Relaxed structures from a DFT study of interstitial H at the 90° Shockley partial in Ge (Fd-3m)

They can include metastable forms and reference structures, such as a clean host or a free molecule. Learned potentials proposed many of the starting structures, and made any amorphous part.

The defect in the dipole's cell (Ge576H, net moment 1 μB), relaxed in r2SCAN:
577
Lattice="19.6782 -19.7375 0.0104 21.9969 19.7375 -0.0297 0 0 16.0607" pbc="T T T"
Ge 20.51 -16.859 0.021
Ge 22.789 -16.023 0.017
Ge 15.738 -13.566 0.017
Ge 22.694 -13.567 0.011
Ge 18.057 -12.739 0.017
Ge 24.971 -12.705 0.005
Ge 11.011 -10.305 0.02
Ge 18.022 -10.271 0.011
Ge 24.936 -10.268 0
Ge 20.344 -9.452 0.006
Ge 20.372 -6.99 0.005
Ge 29.535 -6.263 0.008
Ge 15.732 -6.162 0.001
Ge 22.696 -6.166 -0.002
Ge 8.614 -6.149 0.011
Ge 29.557 -3.843 0.005
Ge 36.318 -3.782 -0.002
Ge 8.531 -3.672 0
Ge 15.833 -3.691 0
Ge 22.8 -3.705 -0.003
Ge 3.833 -2.88 0.024
Ge 18.205 -2.88 -0.002
Ge 18.519 -0.427 0.005
Ge 38.311 -0.428 -0.012
Ge 1.143 0.414 0.041
Ge 35.52 2.832 0.012
Ge 7.678 2.916 -0.004
Ge 21.151 2.869 -0.004
Ge 14.36 3.019 0.013
Ge 30.621 3.57 0.018
Ge 23.499 3.699 -0.006
Ge 37.829 3.705 0.004
Ge 16.661 3.767 -0.001
Ge 30.654 6.075 0.004
Ge 16.721 6.204 0
Ge 23.61 6.161 -0.006
Ge 33.004 6.924 -0.004
Ge 19.027 7.008 -0.006
Ge 25.953 6.969 -0.003
Ge 25.984 9.439 -0.004
Ge 19.047 9.456 -0.002
Ge 14.453 10.267 0.016
Ge 21.351 10.282 -0.008
Ge 28.318 10.254 0.007
Ge 14.423 12.703 0.044
Ge 21.316 12.74 -0.007
Ge 28.292 12.733 -0.004
Ge 16.713 13.518 -0.008
Ge 23.621 13.563 -0.009
Ge 23.526 16.023 -0.008
Ge 18.892 16.842 -0.005
Ge 31.839 -3.048 0.066
Ge 3.506 -0.416 0.087
Ge 7.956 0.447 0.074
Ge 31.56 -0.652 0.153
Ge 13.925 0.642 0.272
Ge 11.607 0.649 1.305
Ge 11.046 3.001 1.84
Ge 12.199 -6.087 1.944
Ge 12.235 -3.581 1.875
Ge 24.325 0.404 1.935
Ge 8.721 7.069 1.935
Ge 17.056 -16.85 2.032
Ge 19.349 -16.014 2.03
Ge 19.241 -13.556 2.022
Ge 26.129 -13.527 1.998
Ge 14.512 -12.798 2.026
Ge 21.542 -12.733 2.016
Ge 14.504 -10.301 2.013
Ge 21.503 -10.275 2.011
Ge 28.38 -10.246 1.977
Ge 16.843 -9.465 2.021
Ge 30.697 -9.492 1.998
Ge 9.84 -9.443 2.027
Ge 23.805 -9.442 2.009
Ge 30.686 -7.073 2.001
Ge 16.875 -6.985 2.021
Ge 23.827 -6.99 2.007
Ge 9.845 -6.932 2.014
Ge 19.219 -6.171 2.015
Ge 26.136 -6.174 1.996
Ge 5.037 -3.691 2.037
Ge 19.325 -3.704 2.017
Ge 26.227 -3.719 1.994
Ge 35.219 -2.995 2.028
Ge 21.673 -2.877 2.003
Ge 28.54 -2.92 2.014
Ge 7.359 -2.829 2.045
Ge 14.678 -2.818 1.985
Ge 35.033 -0.569 1.982
Ge 21.956 -0.421 1.989
Ge 28.768 -0.446 1.964
H 33.521 -0.25 2.014
Ge 17.489 0.424 2.034
Ge 39.389 0.424 2.002
Ge 4.27 2.885 2.018
Ge 17.718 2.881 2.01
Ge 24.655 2.856 1.989
Ge 34.186 3.515 2.018
Ge 27.052 3.638 1.982
Ge 20.04 3.706 2.005
Ge 6.515 3.768 1.981
Ge 13.274 3.899 1.994
Ge 34.169 6.041 2.004
Ge 27.129 6.12 1.992
Ge 20.146 6.164 2.002
Ge 13.3 6.304 2.005
Ge 29.494 6.91 2.029
Ge 15.608 7.04 2.007
Ge 22.466 6.994 2
Ge 29.51 9.417 2.011
Ge 15.609 9.469 2.016
Ge 22.5 9.456 2.002
Ge 17.904 10.283 2.005
Ge 24.822 10.278 2
Ge 17.866 12.726 2.006
Ge 24.797 12.745 2.002
Ge 20.153 13.558 2.002
Ge 27.118 13.577 2.003
Ge 20.055 16.01 2
Ge 22.336 16.847 1.998
Ge 22.033 19.31 2.007
Ge 32.959 -6.215 2.07
Ge 32.93 -3.768 2.118
Ge 15.177 -0.387 2.082
Ge 4.679 0.433 2.094
Ge 31.724 2.746 2.086
Ge 7.092 -0.358 2.199
Ge 31.101 0.335 2.35
Ge 11.743 -0.358 3.607
Ge 11.132 -2.767 3.91
Ge 27.634 0.376 3.946
Ge 9.891 3.854 3.861
Ge 9.876 6.277 3.918
Ge 20.52 -16.851 4.039
Ge 22.798 -16.011 4.036
Ge 15.746 -13.57 4.029
Ge 22.695 -13.56 4.025
Ge 18.063 -12.741 4.028
Ge 24.982 -12.73 4.016
Ge 11.008 -10.31 4.03
Ge 18.028 -10.278 4.023
Ge 24.94 -10.286 4.012
Ge 20.347 -9.458 4.019
Ge 27.231 -9.468 3.992
Ge 13.336 -9.433 4.011
Ge 20.375 -6.997 4.017
Ge 27.23 -7.041 4.001
Ge 13.351 -6.928 3.987
Ge 29.539 -6.31 4.002
Ge 22.693 -6.167 4.013
Ge 8.684 -6.06 4.032
Ge 15.713 -6.133 4.026
Ge 29.556 -3.905 4.006
Ge 36.34 -3.776 4.046
Ge 15.787 -3.651 4.032
Ge 22.795 -3.711 4.007
Ge 8.672 -3.538 4.025
Ge 3.804 -2.889 4.035
Ge 18.18 -2.865 4.026
Ge 25.116 -2.889 3.999
Ge 3.485 -0.424 4.042
Ge 25.325 -0.432 3.986
Ge 38.321 -0.426 4.022
Ge 1.159 0.423 4.024
Ge 20.862 0.416 4.029
Ge 35.991 0.4 3.99
Ge 28.16 2.803 4.028
Ge 35.529 2.84 4.009
Ge 14.295 2.908 3.978
Ge 21.162 2.871 4.009
Ge 7.626 3.015 4.015
Ge 16.606 3.713 4.013
Ge 23.512 3.698 3.996
Ge 37.839 3.706 4.003
Ge 16.699 6.168 4.012
Ge 23.621 6.166 4.001
Ge 33.001 6.916 4.015
Ge 19.009 6.985 4.008
Ge 25.967 6.977 3.996
Ge 12.164 7.071 4.01
Ge 19.037 9.437 4.007
Ge 12.155 9.49 4.015
Ge 26.002 9.457 4.001
Ge 14.461 10.266 4.022
Ge 21.341 10.27 4.009
Ge 28.342 10.29 4.009
Ge 14.439 12.696 4.044
Ge 21.307 12.728 4.009
Ge 28.34 12.787 4.005
Ge 16.724 13.523 4.026
Ge 23.61 13.552 4.008
Ge 23.507 16.01 4.006
Ge 18.913 16.844 4.015
Ge 18.493 -0.411 4.083
Ge 14.036 0.445 4.061
Ge 30.615 3.552 4.126
Ge 30.648 6.063 4.069
Ge 31.782 -3.002 4.164
Ge 8.055 0.626 4.303
Ge 31.246 -0.653 4.683
Ge 10.364 0.639 5.343
Ge 28.924 -0.642 5.734
Ge 10.925 2.981 5.869
Ge 19.338 -16.022 6.047
Ge 19.235 -13.563 6.04
Ge 26.127 -13.512 6.038
Ge 14.56 -12.74 6.034
Ge 21.538 -12.739 6.035
Ge 14.53 -10.263 6.017
Ge 21.496 -10.283 6.03
Ge 28.386 -10.258 5.995
Ge 23.799 -9.457 6.019
Ge 30.686 -9.46 6.029
Ge 9.838 -9.449 6.037
Ge 16.862 -9.447 6.028
Ge 16.89 -6.978 6.023
Ge 23.816 -7.009 6.02
Ge 30.679 -7.039 6.033
Ge 9.845 -6.942 6.035
Ge 19.23 -6.168 6.023
Ge 26.122 -6.203 6.009
Ge 12.192 -6.094 6.011
Ge 26.18 -3.767 6.01
Ge 5.019 -3.713 6.032
Ge 19.338 -3.706 6.021
Ge 12.221 -3.591 5.985
Ge 28.484 -3.02 5.992
Ge 21.683 -2.875 6.017
Ge 35.18 -2.924 6.029
Ge 7.32 -2.826 6.022
Ge 34.938 -0.453 5.989
Ge 21.968 -0.422 6.03
Ge 24.296 0.424 6.01
Ge 39.438 0.424 6.017
Ge 4.276 2.898 6.033
Ge 17.704 2.874 6.023
Ge 24.631 2.874 6.015
Ge 13.235 3.742 5.995
Ge 20.036 3.698 6.015
Ge 27.005 3.685 6.011
Ge 34.328 3.667 6.038
Ge 6.525 3.791 6.044
Ge 34.237 6.142 6.02
Ge 13.27 6.188 6.001
Ge 20.143 6.16 6.015
Ge 27.109 6.154 6.015
Ge 8.735 7.046 5.953
Ge 15.573 6.998 6.017
Ge 22.468 6.983 6.011
Ge 29.466 6.956 6.04
Ge 15.591 9.441 6.027
Ge 22.499 9.446 6.014
Ge 29.499 9.445 6.024
Ge 17.897 10.249 6.017
Ge 24.822 10.263 6.012
Ge 17.872 12.69 6.018
Ge 24.791 12.73 6.012
Ge 20.154 13.552 6.019
Ge 27.109 13.558 6.012
Ge 20.067 16.007 6.021
Ge 22.349 16.849 6.02
Ge 22.096 19.321 6.025
Ge 17.04 -16.858 6.051
Ge 32.978 -6.263 6.07
Ge 32.957 -3.842 6.114
Ge 14.632 -2.816 6.066
Ge 6.809 -0.387 6.131
Ge 4.507 0.43 6.076
Ge 17.317 0.43 6.093
Ge 32.003 2.797 6.118
Ge 14.893 -0.348 6.201
Ge 32.644 0.386 6.384
Ge 10.231 -0.392 7.621
Ge 27.924 0.343 7.828
Ge 10.853 -2.805 7.917
Ge 25.503 -0.433 7.945
Ge 9.892 3.84 7.91
Ge 15.741 -13.565 8.048
Ge 22.702 -13.559 8.043
Ge 18.059 -12.737 8.048
Ge 24.98 -12.693 8.037
Ge 11.009 -10.299 8.048
Ge 18.024 -10.27 8.041
Ge 24.95 -10.251 8.031
Ge 13.346 -9.456 8.027
Ge 20.345 -9.45 8.037
Ge 27.251 -9.433 8.003
Ge 13.377 -6.968 8.002
Ge 20.373 -6.988 8.036
Ge 27.268 -6.993 8.017
Ge 15.731 -6.16 8.032
Ge 22.697 -6.164 8.029
Ge 29.575 -6.193 8.036
Ge 8.613 -6.147 8.04
Ge 36.329 -3.796 8.015
Ge 8.53 -3.671 8.031
Ge 15.832 -3.691 8.032
Ge 22.8 -3.703 8.028
Ge 29.609 -3.747 8.039
Ge 18.204 -2.879 8.029
Ge 25.131 -2.878 8.015
Ge 18.517 -0.425 8.038
Ge 38.355 -0.436 8.015
Ge 20.851 0.419 8.02
Ge 36.046 0.374 7.98
Ge 28.206 2.809 7.974
Ge 35.535 2.815 8.047
Ge 7.677 2.915 8.027
Ge 21.15 2.871 8.027
Ge 14.359 3.018 8.043
Ge 30.622 3.585 8.044
Ge 23.498 3.701 8.025
Ge 37.837 3.706 8.038
Ge 16.66 3.769 8.027
Ge 30.651 6.087 8.031
Ge 16.72 6.206 8.026
Ge 23.609 6.163 8.025
Ge 9.867 6.262 7.962
Ge 33.001 6.933 8.022
Ge 12.166 7.036 8.002
Ge 19.027 7.008 8.025
Ge 25.952 6.971 8.027
Ge 25.983 9.44 8.026
Ge 12.159 9.457 8.007
Ge 19.047 9.455 8.029
Ge 14.459 10.253 8.04
Ge 21.352 10.28 8.023
Ge 28.316 10.256 8.034
Ge 21.318 12.736 8.026
Ge 28.291 12.735 8.025
Ge 16.721 13.507 8.016
Ge 23.623 13.56 8.024
Ge 23.529 16.02 8.027
Ge 18.901 16.833 8.023
Ge 20.519 -16.855 8.058
Ge 22.797 -16.016 8.05
Ge 3.835 -2.881 8.059
Ge 3.522 -0.415 8.132
Ge 1.168 0.419 8.097
Ge 7.954 0.447 8.106
Ge 14.435 12.684 8.068
Ge 31.921 -2.984 8.151
Ge 13.924 0.641 8.302
Ge 32.494 -0.641 8.664
Ge 11.606 0.648 9.334
Ge 34.78 -0.632 9.795
Ge 12.234 -3.579 9.906
Ge 11.046 3 9.87
Ge 26.128 -13.529 10.029
Ge 21.542 -12.733 10.047
Ge 14.503 -10.3 10.043
Ge 21.504 -10.275 10.041
Ge 28.377 -10.251 10.007
Ge 30.69 -9.498 10.023
Ge 23.807 -9.44 10.039
Ge 30.68 -7.08 10.027
Ge 23.832 -6.988 10.035
Ge 9.845 -6.93 10.043
Ge 19.219 -6.171 10.045
Ge 26.141 -6.169 10.024
Ge 12.198 -6.085 9.974
Ge 19.325 -3.703 10.047
Ge 26.231 -3.716 10.024
Ge 35.22 -3.022 10.04
Ge 21.673 -2.875 10.033
Ge 14.678 -2.817 10.016
Ge 21.968 -0.42 10.018
Ge 28.777 -0.447 9.963
Ge 24.343 0.405 9.966
Ge 39.376 0.416 10.045
Ge 17.717 2.885 10.041
Ge 24.657 2.858 10.018
Ge 34.174 3.526 10.034
Ge 27.053 3.638 10.012
Ge 20.04 3.708 10.037
Ge 6.515 3.767 10.013
Ge 13.274 3.897 10.024
Ge 34.162 6.049 10.026
Ge 27.129 6.122 10.022
Ge 20.145 6.165 10.034
Ge 13.301 6.301 10.034
Ge 15.61 7.035 10.037
Ge 22.466 6.994 10.032
Ge 8.719 7.066 9.964
Ge 29.508 9.425 10.039
Ge 15.612 9.461 10.045
Ge 22.499 9.455 10.035
Ge 17.904 10.281 10.036
Ge 24.822 10.277 10.032
Ge 17.864 12.725 10.039
Ge 24.797 12.743 10.035
Ge 20.153 13.554 10.034
Ge 27.118 13.575 10.035
Ge 20.053 16.005 10.032
Ge 22.333 16.844 10.031
Ge 22.026 19.307 10.049
Ge 17.055 -16.857 10.064
Ge 19.348 -16.016 10.063
Ge 19.24 -13.559 10.053
Ge 14.507 -12.798 10.053
Ge 16.842 -9.465 10.051
Ge 9.839 -9.439 10.056
Ge 16.874 -6.985 10.051
Ge 32.969 -6.293 10.11
Ge 32.959 -3.874 10.15
Ge 5.038 -3.693 10.071
Ge 28.543 -2.912 10.053
Ge 7.359 -2.831 10.078
Ge 15.176 -0.386 10.113
Ge 4.686 0.433 10.136
Ge 17.487 0.427 10.066
Ge 31.706 2.767 10.117
Ge 4.272 2.884 10.052
Ge 29.49 6.922 10.055
Ge 7.096 -0.359 10.235
Ge 31.072 0.363 10.343
Ge 11.742 -0.358 11.638
Ge 11.132 -2.767 11.941
Ge 35.758 0.343 11.908
Ge 9.891 3.851 11.891
Ge 9.875 6.274 11.947
Ge 24.98 -12.731 12.046
Ge 24.939 -10.287 12.042
Ge 20.343 -9.463 12.048
Ge 27.23 -9.468 12.022
Ge 13.336 -9.431 12.041
Ge 20.374 -7 12.045
Ge 27.23 -7.04 12.03
Ge 13.352 -6.926 12.017
Ge 29.539 -6.309 12.028
Ge 22.693 -6.168 12.041
Ge 29.566 -3.903 12.036
Ge 22.797 -3.711 12.036
Ge 25.118 -2.885 12.027
Ge 25.358 -0.429 12.014
Ge 38.178 -0.44 11.994
Ge 27.684 0.363 11.985
Ge 35.489 2.819 12.019
Ge 14.295 2.908 12.009
Ge 21.164 2.871 12.039
Ge 7.627 3.013 12.046
Ge 16.606 3.715 12.045
Ge 23.514 3.697 12.028
Ge 37.812 3.68 12.027
Ge 16.698 6.169 12.046
Ge 23.622 6.164 12.033
Ge 32.999 6.923 12.042
Ge 19.008 6.987 12.041
Ge 25.968 6.976 12.028
Ge 12.162 7.067 12.038
Ge 19.035 9.439 12.042
Ge 12.153 9.484 12.041
Ge 26.003 9.456 12.033
Ge 21.339 10.271 12.042
Ge 28.342 10.289 12.041
Ge 21.305 12.728 12.043
Ge 28.34 12.786 12.037
Ge 23.609 13.551 12.04
Ge 23.504 16.009 12.038
Ge 18.898 16.846 12.039
Ge 20.518 -16.854 12.071
Ge 22.796 -16.013 12.067
Ge 15.73 -13.588 12.055
Ge 22.694 -13.562 12.055
Ge 18.05 -12.754 12.057
Ge 11.008 -10.306 12.058
Ge 18.022 -10.286 12.052
Ge 8.685 -6.061 12.063
Ge 15.713 -6.132 12.057
Ge 36.328 -3.772 12.079
Ge 15.788 -3.65 12.063
Ge 8.673 -3.539 12.057
Ge 3.802 -2.891 12.067
Ge 18.181 -2.864 12.056
Ge 3.479 -0.426 12.078
Ge 18.496 -0.409 12.111
Ge 1.149 0.42 12.062
Ge 14.036 0.446 12.092
Ge 20.868 0.416 12.057
Ge 28.16 2.802 12.058
Ge 30.597 3.585 12.148
Ge 30.642 6.085 12.096
Ge 14.465 10.24 12.059
Ge 14.445 12.659 12.087
Ge 16.714 13.523 12.056
Ge 31.8 -3.009 12.15
Ge 8.06 0.625 12.336
Ge 31.253 -0.643 12.601
Ge 10.367 0.64 13.376
Ge 28.977 -0.655 13.797
Ge 10.927 2.982 13.901
Ge 14.529 -10.265 14.046
Ge 28.381 -10.266 14.023
Ge 23.795 -9.461 14.049
Ge 23.812 -7.011 14.048
Ge 26.117 -6.204 14.038
Ge 12.193 -6.094 14.041
Ge 26.18 -3.764 14.038
Ge 19.339 -3.707 14.049
Ge 12.222 -3.591 14.016
Ge 28.488 -3.031 14.025
Ge 21.686 -2.876 14.046
Ge 34.879 -0.478 14.037
Ge 24.31 0.419 14.036
Ge 39.341 0.408 14.007
Ge 24.634 2.871 14.046
Ge 13.236 3.744 14.026
Ge 20.037 3.698 14.045
Ge 27.008 3.681 14.044
Ge 34.234 6.144 14.046
Ge 13.269 6.189 14.032
Ge 20.143 6.16 14.046
Ge 27.111 6.15 14.047
Ge 8.733 7.041 13.982
Ge 22.468 6.982 14.042
Ge 22.499 9.445 14.045
Ge 24.822 10.262 14.043
Ge 24.791 12.729 14.042
Ge 20.146 13.558 14.049
Ge 27.11 13.556 14.043
Ge 22.339 16.85 14.047
Ge 22.034 19.316 14.034
Ge 17.019 -16.865 14.073
Ge 19.323 -16.031 14.074
Ge 19.226 -13.571 14.068
Ge 26.124 -13.515 14.067
Ge 14.557 -12.743 14.062
Ge 21.53 -12.745 14.064
Ge 21.492 -10.288 14.059
Ge 9.84 -9.451 14.07
Ge 30.681 -9.472 14.055
Ge 16.862 -9.449 14.057
Ge 30.667 -7.055 14.06
Ge 16.89 -6.98 14.052
Ge 9.846 -6.944 14.067
Ge 32.966 -6.28 14.094
Ge 19.231 -6.169 14.052
Ge 32.933 -3.862 14.114
Ge 5.019 -3.715 14.062
Ge 35.153 -2.939 14.071
Ge 7.321 -2.827 14.053
Ge 14.633 -2.816 14.097
Ge 21.978 -0.423 14.056
Ge 4.51 0.429 14.104
Ge 17.319 0.43 14.122
Ge 31.983 2.825 14.122
Ge 4.275 2.895 14.062
Ge 17.705 2.875 14.054
Ge 34.315 3.671 14.054
Ge 6.524 3.789 14.073
Ge 15.574 6.995 14.055
Ge 29.467 6.956 14.076
Ge 15.591 9.437 14.07
Ge 29.499 9.445 14.058
Ge 17.893 10.255 14.051
Ge 17.864 12.699 14.053
Ge 20.056 16.016 14.05
Ge 6.811 -0.388 14.162
Ge 14.894 -0.347 14.231
Ge 32.6 0.418 14.298
Ge 10.233 -0.392 15.652
Ge 10.853 -2.805 15.947
Ge 27.925 0.333 15.871
Ge 9.893 3.842 15.941
Ge 27.233 -9.46 16.032
Ge 13.378 -6.97 16.032
Ge 27.233 -7.03 16.047
Ge 25.129 -2.877 16.045
Ge 25.499 -0.432 15.985
Ge 20.853 0.417 16.044
Ge 35.988 0.388 16.02
Ge 28.205 2.801 16.009
Ge 9.867 6.263 15.993
Ge 12.166 7.038 16.034
Ge 12.158 9.459 16.039
Ge 13.346 -9.459 16.057
